Relaxed structures: P3121 Te(10-10) on Imma Zn2SnO4(010) [spinel (110)]

2 cells of Te(10-10) on 1 of Zn2SnO4(010), with [0001] along [100]; the film is strained by +0.6% and −3.1% in the plane and +1.2% along its normal. The learned potential PET-MAD placed the film on the substrate, for up to three pairs of terminations. DFT then relaxed up to 6 Å on each side of the interface, with the rest of the substrate held and the rest of the film rigid, and the same atoms of each slab alone.

The strained slab of P3121 Te(10-10) alone (Te36), relaxed in r2SCAN+rVV10:
36
Lattice="5.9844 0 0 0 8.6596 0 0 0 35.84" pbc="T T F"
Te 1.517 1.138 7.11
Te 1.516 5.467 7.111
Te 5.473 3.755 8.058
Te 5.475 8.086 8.06
Te 3.471 1.185 9.116
Te 3.472 5.516 9.115
Te 1.37 3.365 11.028
Te 1.37 7.695 11.028
Te 5.321 1.632 12.053
Te 5.321 5.962 12.053
Te 3.331 3.381 13.08
Te 3.331 7.71 13.08
Te 1.339 1.219 14.938
Te 1.339 5.549 14.938
Te 5.321 3.797 15.966
Te 5.321 8.127 15.966
Te 3.331 1.216 16.993
Te 3.331 5.545 16.993
Te 1.339 3.384 18.851
Te 1.339 7.714 18.851
Te 5.321 1.632 19.879
Te 5.321 5.962 19.879
Te 3.331 3.381 20.906
Te 3.331 7.71 20.906
Te 1.339 1.219 22.764
Te 1.339 5.549 22.764
Te 5.321 3.797 23.792
Te 5.321 8.127 23.792
Te 3.294 1.198 24.809
Te 3.294 5.528 24.809
Te 1.166 3.351 26.747
Te 1.166 7.681 26.747
Te 5.15 1.607 27.856
Te 5.15 5.937 27.856
Te 3.12 3.302 28.782
Te 3.12 7.632 28.782

The interface (O64Sn16Te36Zn32), relaxed in r2SCAN+rVV10:
148
Lattice="5.9844 0 0 0 8.6596 0 0 0 60.48" pbc="T T F"
O 0.005 2.157 6.561
O 2.995 2.173 6.557
O 2.994 6.004 6.651
O 0.005 6.984 6.655
Sn 0.003 0.271 6.799
Sn 2.993 4.059 6.797
Zn 1.502 6.497 8.037
Zn 4.493 6.492 8.036
O 1.439 0.024 8.275
O 4.549 0.022 8.272
Zn 2.995 1.258 8.29
Zn 0.001 3.07 8.294
O 1.557 4.306 8.273
O 4.429 4.306 8.274
O 2.991 6.412 9.59
O 5.983 6.577 9.59
Sn 2.993 4.396 9.814
Sn 0 8.593 9.813
O 0 1.984 9.928
O 2.993 2.345 9.925
Zn 1.499 2.163 11.344
Zn 4.491 2.166 11.345
Zn 0.001 5.582 11.313
Zn 2.993 7.408 11.314
O 1.59 4.351 11.354
O 4.395 4.352 11.354
O 1.402 8.638 11.354
O 4.583 8.639 11.353
O 0 2.038 12.796
O 2.992 2.292 12.796
Sn 0 0 12.902
Sn 2.992 4.33 12.902
O 2.992 6.368 13.007
O 0 6.622 13.007
Zn 2.992 1.222 14.461
Zn 0 3.108 14.461
O 1.593 4.335 14.461
O 4.391 4.335 14.461
Zn 1.496 6.495 14.461
Zn 4.488 6.495 14.461
O 1.399 8.654 14.461
O 4.585 8.654 14.461
O 2.992 6.368 15.914
O 0 6.622 15.914
Sn 0 0 16.02
Sn 2.992 4.33 16.02
O 0 2.038 16.125
O 2.992 2.292 16.125
O 1.399 0.006 17.579
O 4.585 0.006 17.579
Zn 1.496 2.165 17.579
Zn 4.488 2.165 17.579
O 1.593 4.324 17.579
O 4.391 4.324 17.579
Zn 0 5.552 17.579
Zn 2.992 7.438 17.579
O 0 2.038 19.032
O 2.992 2.292 19.032
Sn 0 0 19.138
Sn 2.992 4.33 19.138
O 2.992 6.368 19.243
O 0 6.622 19.243
Zn 2.992 1.222 20.697
Zn 0 3.108 20.697
O 1.593 4.335 20.697
O 4.391 4.335 20.697
Zn 1.496 6.495 20.697
Zn 4.488 6.495 20.697
O 1.399 8.654 20.697
O 4.585 8.654 20.697
O 2.992 6.368 22.15
O 0 6.622 22.15
Sn 0 0 22.256
Sn 2.992 4.33 22.256
O 0 2.038 22.361
O 2.992 2.292 22.361
O 1.399 0.006 23.815
O 4.585 0.006 23.815
Zn 1.496 2.165 23.815
Zn 4.488 2.165 23.815
O 1.593 4.324 23.815
O 4.391 4.324 23.815
Zn 0 5.552 23.815
Zn 2.992 7.438 23.815
O 0.001 2.035 25.253
O 2.992 2.295 25.251
Sn 5.983 0.001 25.381
Sn 2.992 4.329 25.384
O 2.992 6.369 25.462
O 5.983 6.62 25.461
Zn 2.99 1.177 26.854
Zn 5.983 3.175 26.855
O 1.604 4.374 26.937
O 4.372 4.37 26.938
Zn 1.49 6.481 26.883
Zn 4.492 6.483 26.89
O 1.398 8.608 26.934
O 4.589 8.613 26.93
O 0.007 2.025 28.439
O 2.99 6.386 28.381
O 0.001 6.607 28.383
O 2.961 2.284 28.477
Sn 2.984 4.358 28.582
Sn 0.004 8.633 28.55
Zn 2.962 7.889 29.524
Zn 4.49 2.167 29.739
Zn 0.018 5.239 29.742
Zn 1.456 2.179 29.818
O 4.519 0.209 29.935
O 4.466 4.115 29.936
O 1.425 0.207 29.999
O 1.549 4.133 29.988
Te 5.815 7.136 32.072
Te 5.887 2.829 32.391
Te 3.828 5.397 33.107
Te 3.813 1.067 33.199
Te 1.82 7.101 34.097
Te 1.896 2.776 34.386
Te 5.73 0.625 36.116
Te 5.732 4.972 36.099
Te 3.711 3.22 37.135
Te 3.711 7.55 37.135
Te 1.721 0.639 38.161
Te 1.721 4.969 38.161
Te 5.713 2.807 40.019
Te 5.713 7.137 40.019
Te 3.711 1.056 41.048
Te 3.711 5.385 41.048
Te 1.721 2.804 42.074
Te 1.721 7.133 42.074
Te 5.713 0.642 43.932
Te 5.713 4.972 43.932
Te 3.711 3.22 44.961
Te 3.711 7.55 44.961
Te 1.721 0.639 45.987
Te 1.721 4.969 45.987
Te 5.713 2.807 47.845
Te 5.713 7.137 47.845
Te 3.711 1.056 48.874
Te 3.711 5.385 48.874
Te 1.684 2.786 49.89
Te 1.684 7.116 49.89
Te 5.54 0.61 51.828
Te 5.54 4.939 51.828
Te 3.54 3.195 52.937
Te 3.54 7.525 52.937
Te 1.509 0.56 53.864
Te 1.509 4.89 53.864
